Relaxed structures: In0.0625Al0.9375As/GaAs on Al0.625Ga0.375As(001)

Each layer is strained to the substrate's lattice, and an alloy is one quasirandom cell.

A superlattice of the two layers (Al22As48Ga24In2), relaxed in r2SCAN:
96
Lattice="8.0045 0 0 0 8.0045 0 0 0 34.0902" pbc="T T T"
In 0 0 0.744
Al 4.002 0 0.747
Al 0 4.002 0.743
Al 4.002 4.002 0.748
As 1.999 4.002 2.172
As 6.005 4.002 2.172
As 2.098 0 2.26
As 5.906 0 2.26
Al 2.014 2.018 3.623
Al 5.991 2.018 3.623
Al 2.014 5.986 3.623
Al 5.991 5.986 3.623
As 0 2.002 5.028
As 4.002 2.013 5.049
As 0 6.002 5.028
As 4.002 5.992 5.049
Al 0 0 6.452
Al 4.002 0 6.454
Al 0 4.002 6.451
Al 4.002 4.002 6.455
As 2.002 0 7.877
As 6.003 0 7.877
As 2.011 4.002 7.858
As 5.993 4.002 7.858
Al 2.018 2.013 9.282
Al 5.987 2.013 9.282
Al 2.018 5.992 9.282
Al 5.987 5.992 9.282
As 0 2.095 10.647
As 0 5.909 10.647
As 4.002 1.999 10.732
As 4.002 6.006 10.732
In 0 0 12.168
Al 4.002 0 12.161
Al 0 4.002 12.155
Al 4.002 4.002 12.154
As 2.002 4.002 13.58
As 6.003 4.002 13.58
As 2.103 0 13.68
As 5.901 0 13.68
Al 2.018 2.024 15.036
Al 5.986 2.024 15.036
Al 2.018 5.981 15.036
Al 5.986 5.981 15.036
As 0 2.005 16.425
As 0 5.999 16.425
As 4.002 2.024 16.464
As 4.002 5.98 16.464
Ga 0 0 17.843
Ga 4.002 0 17.853
Ga 0 4.002 17.853
Ga 4.002 4.002 17.895
As 1.998 0 19.262
As 6.006 0 19.262
As 1.991 4.002 19.279
As 6.013 4.002 19.279
Ga 1.998 1.998 20.68
Ga 6.007 1.998 20.68
Ga 1.998 6.007 20.68
Ga 6.007 6.007 20.68
As 0 1.999 22.092
As 4.002 2 22.087
As 0 6.006 22.092
As 4.002 6.004 22.087
Ga 0 0 23.5
Ga 4.002 0 23.499
Ga 0 4.002 23.5
Ga 4.002 4.002 23.499
As 1.999 0 24.908
As 6.005 0 24.908
As 2 4.002 24.912
As 6.004 4.002 24.912
Ga 1.998 1.998 26.32
Ga 6.006 1.998 26.32
Ga 1.998 6.006 26.32
Ga 6.006 6.006 26.32
As 0 1.999 27.738
As 4.002 1.992 27.723
As 0 6.006 27.738
As 4.002 6.013 27.723
Ga 4.002 0 29.149
Ga 0 4.002 29.148
Ga 4.002 4.002 29.109
Ga 0 0 29.156
As 2.023 4.002 30.532
As 5.981 4.002 30.532
As 2.005 0 30.568
As 6 0 30.568
Ga 2.022 2.017 31.961
Ga 5.983 2.017 31.961
Ga 2.022 5.988 31.961
Ga 5.983 5.988 31.961
As 0 2.097 33.325
As 0 5.907 33.325
As 4.002 2.002 33.417
As 4.002 6.002 33.417
